Relaxed structures from a DFT study of the Rh adatom on fcc Rh(100)

They can include metastable forms and reference structures, such as a clean host or a free molecule. Learned potentials proposed many of the starting structures, and made any amorphous part.

The clean face (Rh5), relaxed in r2SCAN with the first 2 atoms held:
5
Lattice="2.6874 0 0 0 2.6874 0 0 0 23" pbc="T T F"
Rh 0 0 6.5
Rh 1.344 1.344 8.4
Rh 0 0 10.298
Rh 1.344 1.344 12.218
Rh 0 0 14.033

A slab (Rh80), relaxed in r2SCAN with the first 32 atoms held:
80
Lattice="10.7498 0 0 0 10.7498 0 0 0 23" pbc="T T F"
Rh 0 0 6.5
Rh 2.687 0 6.5
Rh 5.375 0 6.5
Rh 8.062 0 6.5
Rh 0 2.687 6.5
Rh 2.687 2.687 6.5
Rh 5.375 2.687 6.5
Rh 8.062 2.687 6.5
Rh 0 5.375 6.5
Rh 2.687 5.375 6.5
Rh 5.375 5.375 6.5
Rh 8.062 5.375 6.5
Rh 0 8.062 6.5
Rh 2.687 8.062 6.5
Rh 5.375 8.062 6.5
Rh 8.062 8.062 6.5
Rh 1.344 1.344 8.4
Rh 4.031 1.344 8.4
Rh 6.719 1.344 8.4
Rh 9.406 1.344 8.4
Rh 1.344 4.031 8.4
Rh 4.031 4.031 8.4
Rh 6.719 4.031 8.4
Rh 9.406 4.031 8.4
Rh 1.344 6.719 8.4
Rh 4.031 6.719 8.4
Rh 6.719 6.719 8.4
Rh 9.406 6.719 8.4
Rh 1.344 9.406 8.4
Rh 4.031 9.406 8.4
Rh 6.719 9.406 8.4
Rh 9.406 9.406 8.4
Rh 0 0 10.299
Rh 2.687 0 10.299
Rh 5.375 0 10.299
Rh 8.062 0 10.299
Rh 0 2.687 10.299
Rh 2.687 2.687 10.299
Rh 5.375 2.687 10.299
Rh 8.062 2.687 10.299
Rh 0 5.375 10.299
Rh 2.687 5.375 10.299
Rh 5.375 5.375 10.299
Rh 8.062 5.375 10.299
Rh 0 8.062 10.299
Rh 2.687 8.062 10.299
Rh 5.375 8.062 10.299
Rh 8.062 8.062 10.299
Rh 1.344 1.344 12.217
Rh 4.031 1.344 12.217
Rh 6.719 1.344 12.217
Rh 9.406 1.344 12.217
Rh 1.344 4.031 12.217
Rh 4.031 4.031 12.217
Rh 6.719 4.031 12.217
Rh 9.406 4.031 12.217
Rh 1.344 6.719 12.217
Rh 4.031 6.719 12.217
Rh 6.719 6.719 12.217
Rh 9.406 6.719 12.217
Rh 1.344 9.406 12.217
Rh 4.031 9.406 12.217
Rh 6.719 9.406 12.217
Rh 9.406 9.406 12.217
Rh 0 0 14.032
Rh 2.687 0 14.032
Rh 5.375 0 14.032
Rh 8.062 0 14.032
Rh 0 2.687 14.032
Rh 2.687 2.687 14.032
Rh 5.375 2.687 14.032
Rh 8.062 2.687 14.032
Rh 0 5.375 14.032
Rh 2.687 5.375 14.032
Rh 5.375 5.375 14.032
Rh 8.062 5.375 14.032
Rh 0 8.062 14.032
Rh 2.687 8.062 14.032
Rh 5.375 8.062 14.032
Rh 8.062 8.062 14.032

A slab (Rh81), relaxed in r2SCAN with the first 32 atoms held:
81
Lattice="10.7498 0 0 0 10.7498 0 0 0 23" pbc="T T F"
Rh 0 0 6.5
Rh 2.687 0 6.5
Rh 5.375 0 6.5
Rh 8.062 0 6.5
Rh 0 2.687 6.5
Rh 2.687 2.687 6.5
Rh 5.375 2.687 6.5
Rh 8.062 2.687 6.5
Rh 0 5.375 6.5
Rh 2.687 5.375 6.5
Rh 5.375 5.375 6.5
Rh 8.062 5.375 6.5
Rh 0 8.062 6.5
Rh 2.687 8.062 6.5
Rh 5.375 8.062 6.5
Rh 8.062 8.062 6.5
Rh 1.344 1.344 8.4
Rh 4.031 1.344 8.4
Rh 6.719 1.344 8.4
Rh 9.406 1.344 8.4
Rh 1.344 4.031 8.4
Rh 4.031 4.031 8.4
Rh 6.719 4.031 8.4
Rh 9.406 4.031 8.4
Rh 1.344 6.719 8.4
Rh 4.031 6.719 8.4
Rh 6.719 6.719 8.4
Rh 9.406 6.719 8.4
Rh 1.344 9.406 8.4
Rh 4.031 9.406 8.4
Rh 6.719 9.406 8.4
Rh 9.406 9.406 8.4
Rh 0.003 0.003 10.305
Rh 2.684 0.003 10.305
Rh 0.003 2.684 10.305
Rh 2.684 2.684 10.305
Rh 5.372 2.69 10.3
Rh 8.065 2.69 10.3
Rh 2.69 5.372 10.3
Rh 5.382 5.382 10.284
Rh 8.055 5.382 10.283
Rh 10.747 5.372 10.3
Rh 2.69 8.065 10.3
Rh 5.382 8.055 10.284
Rh 8.055 8.055 10.283
Rh 10.747 8.065 10.3
Rh 5.372 10.747 10.3
Rh 8.065 10.747 10.3
Rh 1.344 1.344 12.224
Rh 4.041 1.344 12.218
Rh 6.719 1.344 12.218
Rh 9.397 1.344 12.218
Rh 1.344 4.041 12.218
Rh 4.029 4.029 12.218
Rh 6.719 4.035 12.208
Rh 9.408 4.029 12.217
Rh 1.344 6.719 12.218
Rh 4.035 6.719 12.208
Rh 6.719 6.719 12.21
Rh 9.402 6.719 12.207
Rh 1.344 9.397 12.218
Rh 4.029 9.408 12.218
Rh 6.719 9.402 12.208
Rh 9.408 9.408 12.217
Rh 5.378 2.698 14.028
Rh 8.06 2.698 14.028
Rh 2.698 5.378 14.028
Rh 5.378 5.378 14.029
Rh 8.059 5.378 14.029
Rh 10.739 5.378 14.028
Rh 2.698 8.06 14.028
Rh 5.378 8.059 14.029
Rh 8.059 8.059 14.029
Rh 10.739 8.06 14.028
Rh 5.378 10.739 14.028
Rh 8.06 10.739 14.028
Rh 2.706 2.706 14.078
Rh 10.731 2.707 14.078
Rh 2.706 10.731 14.078
Rh 10.731 10.731 14.078
Rh 1.343 1.343 15.699

The clean face (Rh7), relaxed in r2SCAN with the first 4 atoms held:
7
Lattice="2.6874 0 0 0 2.6874 0 0 0 26" pbc="T T F"
Rh 0 0 6.5
Rh 1.344 1.344 8.4
Rh 0 0 10.301
Rh 1.344 1.344 12.201
Rh 0 0 14.109
Rh 1.344 1.344 16.012
Rh 0 0 17.834

A slab (Rh175), relaxed in r2SCAN with the first 100 atoms held:
175
Lattice="13.4372 0 0 0 13.4372 0 0 0 26" pbc="T T F"
Rh 0 0 6.5
Rh 2.687 0 6.5
Rh 5.375 0 6.5
Rh 8.062 0 6.5
Rh 10.75 0 6.5
Rh 0 2.687 6.5
Rh 2.687 2.687 6.5
Rh 5.375 2.687 6.5
Rh 8.062 2.687 6.5
Rh 10.75 2.687 6.5
Rh 0 5.375 6.5
Rh 2.687 5.375 6.5
Rh 5.375 5.375 6.5
Rh 8.062 5.375 6.5
Rh 10.75 5.375 6.5
Rh 0 8.062 6.5
Rh 2.687 8.062 6.5
Rh 5.375 8.062 6.5
Rh 8.062 8.062 6.5
Rh 10.75 8.062 6.5
Rh 0 10.75 6.5
Rh 2.687 10.75 6.5
Rh 5.375 10.75 6.5
Rh 8.062 10.75 6.5
Rh 10.75 10.75 6.5
Rh 1.344 1.344 8.4
Rh 4.031 1.344 8.4
Rh 6.719 1.344 8.4
Rh 9.406 1.344 8.4
Rh 12.094 1.344 8.4
Rh 1.344 4.031 8.4
Rh 4.031 4.031 8.4
Rh 6.719 4.031 8.4
Rh 9.406 4.031 8.4
Rh 12.094 4.031 8.4
Rh 1.344 6.719 8.4
Rh 4.031 6.719 8.4
Rh 6.719 6.719 8.4
Rh 9.406 6.719 8.4
Rh 12.094 6.719 8.4
Rh 1.344 9.406 8.4
Rh 4.031 9.406 8.4
Rh 6.719 9.406 8.4
Rh 9.406 9.406 8.4
Rh 12.094 9.406 8.4
Rh 1.344 12.094 8.4
Rh 4.031 12.094 8.4
Rh 6.719 12.094 8.4
Rh 9.406 12.094 8.4
Rh 12.094 12.094 8.4
Rh 0 0 10.301
Rh 2.687 0 10.301
Rh 5.375 0 10.301
Rh 8.062 0 10.301
Rh 10.75 0 10.301
Rh 0 2.687 10.301
Rh 2.687 2.687 10.301
Rh 5.375 2.687 10.301
Rh 8.062 2.687 10.301
Rh 10.75 2.687 10.301
Rh 0 5.375 10.301
Rh 2.687 5.375 10.301
Rh 5.375 5.375 10.301
Rh 8.062 5.375 10.301
Rh 10.75 5.375 10.301
Rh 0 8.062 10.301
Rh 2.687 8.062 10.301
Rh 5.375 8.062 10.301
Rh 8.062 8.062 10.301
Rh 10.75 8.062 10.301
Rh 0 10.75 10.301
Rh 2.687 10.75 10.301
Rh 5.375 10.75 10.301
Rh 8.062 10.75 10.301
Rh 10.75 10.75 10.301
Rh 1.344 1.344 12.201
Rh 4.031 1.344 12.201
Rh 6.719 1.344 12.201
Rh 9.406 1.344 12.201
Rh 12.094 1.344 12.201
Rh 1.344 4.031 12.201
Rh 4.031 4.031 12.201
Rh 6.719 4.031 12.201
Rh 9.406 4.031 12.201
Rh 12.094 4.031 12.201
Rh 1.344 6.719 12.201
Rh 4.031 6.719 12.201
Rh 6.719 6.719 12.201
Rh 9.406 6.719 12.201
Rh 12.094 6.719 12.201
Rh 1.344 9.406 12.201
Rh 4.031 9.406 12.201
Rh 6.719 9.406 12.201
Rh 9.406 9.406 12.201
Rh 12.094 9.406 12.201
Rh 1.344 12.094 12.201
Rh 4.031 12.094 12.201
Rh 6.719 12.094 12.201
Rh 9.406 12.094 12.201
Rh 12.094 12.094 12.201
Rh 0 0 14.106
Rh 2.687 0 14.106
Rh 5.375 0 14.106
Rh 8.062 0 14.106
Rh 10.75 0 14.106
Rh 0 2.687 14.106
Rh 2.687 2.687 14.106
Rh 5.375 2.687 14.106
Rh 8.062 2.687 14.106
Rh 10.75 2.687 14.106
Rh 0 5.375 14.106
Rh 2.687 5.375 14.106
Rh 5.375 5.375 14.106
Rh 8.062 5.375 14.106
Rh 10.75 5.375 14.106
Rh 0 8.062 14.106
Rh 2.687 8.062 14.106
Rh 5.375 8.062 14.106
Rh 8.062 8.062 14.106
Rh 10.75 8.062 14.106
Rh 0 10.75 14.106
Rh 2.687 10.75 14.106
Rh 5.375 10.75 14.106
Rh 8.062 10.75 14.106
Rh 10.75 10.75 14.106
Rh 1.344 1.344 16.008
Rh 4.031 1.344 16.008
Rh 6.719 1.344 16.008
Rh 9.406 1.344 16.008
Rh 12.094 1.344 16.008
Rh 1.344 4.031 16.008
Rh 4.031 4.031 16.008
Rh 6.719 4.031 16.008
Rh 9.406 4.031 16.008
Rh 12.094 4.031 16.008
Rh 1.344 6.719 16.008
Rh 4.031 6.719 16.008
Rh 6.719 6.719 16.008
Rh 9.406 6.719 16.008
Rh 12.094 6.719 16.008
Rh 1.344 9.406 16.008
Rh 4.031 9.406 16.008
Rh 6.719 9.406 16.008
Rh 9.406 9.406 16.008
Rh 12.094 9.406 16.008
Rh 1.344 12.094 16.008
Rh 4.031 12.094 16.008
Rh 6.719 12.094 16.008
Rh 9.406 12.094 16.008
Rh 12.094 12.094 16.008
Rh 0 0 17.829
Rh 2.687 0 17.829
Rh 5.375 0 17.829
Rh 8.062 0 17.829
Rh 10.75 0 17.829
Rh 0 2.687 17.829
Rh 2.687 2.687 17.829
Rh 5.375 2.687 17.829
Rh 8.062 2.687 17.829
Rh 10.75 2.687 17.829
Rh 0 5.375 17.829
Rh 2.687 5.375 17.829
Rh 5.375 5.375 17.829
Rh 8.062 5.375 17.829
Rh 10.75 5.375 17.829
Rh 0 8.062 17.829
Rh 2.687 8.062 17.829
Rh 5.375 8.062 17.829
Rh 8.062 8.062 17.829
Rh 10.75 8.062 17.829
Rh 0 10.75 17.829
Rh 2.687 10.75 17.829
Rh 5.375 10.75 17.829
Rh 8.062 10.75 17.829
Rh 10.75 10.75 17.829

A slab (Rh176), relaxed in r2SCAN with the first 100 atoms held:
176
Lattice="13.4372 0 0 0 13.4372 0 0 0 26" pbc="T T F"
Rh 0 0 6.5
Rh 2.687 0 6.5
Rh 5.375 0 6.5
Rh 8.062 0 6.5
Rh 10.75 0 6.5
Rh 0 2.687 6.5
Rh 2.687 2.687 6.5
Rh 5.375 2.687 6.5
Rh 8.062 2.687 6.5
Rh 10.75 2.687 6.5
Rh 0 5.375 6.5
Rh 2.687 5.375 6.5
Rh 5.375 5.375 6.5
Rh 8.062 5.375 6.5
Rh 10.75 5.375 6.5
Rh 0 8.062 6.5
Rh 2.687 8.062 6.5
Rh 5.375 8.062 6.5
Rh 8.062 8.062 6.5
Rh 10.75 8.062 6.5
Rh 0 10.75 6.5
Rh 2.687 10.75 6.5
Rh 5.375 10.75 6.5
Rh 8.062 10.75 6.5
Rh 10.75 10.75 6.5
Rh 1.344 1.344 8.4
Rh 4.031 1.344 8.4
Rh 6.719 1.344 8.4
Rh 9.406 1.344 8.4
Rh 12.094 1.344 8.4
Rh 1.344 4.031 8.4
Rh 4.031 4.031 8.4
Rh 6.719 4.031 8.4
Rh 9.406 4.031 8.4
Rh 12.094 4.031 8.4
Rh 1.344 6.719 8.4
Rh 4.031 6.719 8.4
Rh 6.719 6.719 8.4
Rh 9.406 6.719 8.4
Rh 12.094 6.719 8.4
Rh 1.344 9.406 8.4
Rh 4.031 9.406 8.4
Rh 6.719 9.406 8.4
Rh 9.406 9.406 8.4
Rh 12.094 9.406 8.4
Rh 1.344 12.094 8.4
Rh 4.031 12.094 8.4
Rh 6.719 12.094 8.4
Rh 9.406 12.094 8.4
Rh 12.094 12.094 8.4
Rh 0 0 10.301
Rh 2.687 0 10.301
Rh 5.375 0 10.301
Rh 8.062 0 10.301
Rh 10.75 0 10.301
Rh 0 2.687 10.301
Rh 2.687 2.687 10.301
Rh 5.375 2.687 10.301
Rh 8.062 2.687 10.301
Rh 10.75 2.687 10.301
Rh 0 5.375 10.301
Rh 2.687 5.375 10.301
Rh 5.375 5.375 10.301
Rh 8.062 5.375 10.301
Rh 10.75 5.375 10.301
Rh 0 8.062 10.301
Rh 2.687 8.062 10.301
Rh 5.375 8.062 10.301
Rh 8.062 8.062 10.301
Rh 10.75 8.062 10.301
Rh 0 10.75 10.301
Rh 2.687 10.75 10.301
Rh 5.375 10.75 10.301
Rh 8.062 10.75 10.301
Rh 10.75 10.75 10.301
Rh 1.344 1.344 12.201
Rh 4.031 1.344 12.201
Rh 6.719 1.344 12.201
Rh 9.406 1.344 12.201
Rh 12.094 1.344 12.201
Rh 1.344 4.031 12.201
Rh 4.031 4.031 12.201
Rh 6.719 4.031 12.201
Rh 9.406 4.031 12.201
Rh 12.094 4.031 12.201
Rh 1.344 6.719 12.201
Rh 4.031 6.719 12.201
Rh 6.719 6.719 12.201
Rh 9.406 6.719 12.201
Rh 12.094 6.719 12.201
Rh 1.344 9.406 12.201
Rh 4.031 9.406 12.201
Rh 6.719 9.406 12.201
Rh 9.406 9.406 12.201
Rh 12.094 9.406 12.201
Rh 1.344 12.094 12.201
Rh 4.031 12.094 12.201
Rh 6.719 12.094 12.201
Rh 9.406 12.094 12.201
Rh 12.094 12.094 12.201
Rh 0.003 0.003 14.113
Rh 2.685 0.003 14.113
Rh 8.062 -0.001 14.103
Rh 0.003 2.685 14.113
Rh 2.685 2.685 14.113
Rh 5.372 2.69 14.109
Rh 8.062 2.689 14.103
Rh 10.753 2.69 14.109
Rh 2.69 5.372 14.109
Rh 5.384 5.384 14.09
Rh 8.062 5.375 14.104
Rh 10.741 5.384 14.09
Rh 13.435 5.372 14.109
Rh -0.001 8.063 14.103
Rh 2.688 8.063 14.103
Rh 5.375 8.063 14.104
Rh 8.062 8.063 14.105
Rh 10.75 8.063 14.104
Rh 5.384 10.741 14.09
Rh 10.741 10.741 14.091
Rh 2.69 10.753 14.109
Rh 8.062 10.75 14.104
Rh 13.435 10.753 14.109
Rh 5.372 13.435 14.109
Rh 10.753 13.435 14.109
Rh 1.344 1.344 16.014
Rh 4.038 1.344 16.006
Rh 6.723 1.344 16.008
Rh 9.401 1.344 16.008
Rh 12.087 1.344 16.006
Rh 1.344 4.038 16.006
Rh 4.029 4.029 16.007
Rh 6.718 4.033 16.003
Rh 9.407 4.033 16.003
Rh 12.095 4.029 16.007
Rh 1.344 6.724 16.008
Rh 4.032 6.718 16.003
Rh 6.718 6.719 16.004
Rh 9.406 6.719 16.004
Rh 12.092 6.718 16.003
Rh 1.344 9.402 16.008
Rh 4.032 9.407 16.003
Rh 6.718 9.407 16.004
Rh 9.406 9.407 16.004
Rh 12.092 9.407 16.004
Rh 1.344 12.087 16.006
Rh 4.029 12.096 16.007
Rh 6.718 12.092 16.004
Rh 9.407 12.093 16.004
Rh 12.096 12.096 16.007
Rh 5.372 2.694 17.825
Rh 8.062 2.69 17.828
Rh 10.752 2.695 17.825
Rh 2.694 5.373 17.825
Rh 5.376 5.377 17.826
Rh 8.062 5.374 17.826
Rh 10.748 5.377 17.826
Rh 13.43 5.372 17.825
Rh 2.69 8.063 17.828
Rh 5.374 8.063 17.826
Rh 8.062 8.063 17.826
Rh 10.751 8.063 17.826
Rh 13.435 8.063 17.828
Rh 5.376 10.749 17.826
Rh 10.748 10.749 17.826
Rh 2.694 10.753 17.825
Rh 8.062 10.751 17.826
Rh 13.431 10.753 17.825
Rh 5.372 13.431 17.825
Rh 8.062 13.435 17.828
Rh 10.753 13.431 17.825
Rh 2.707 2.708 17.878
Rh 13.417 2.708 17.879
Rh 2.707 13.417 17.879
Rh 13.418 13.418 17.879
Rh 1.344 1.345 19.493
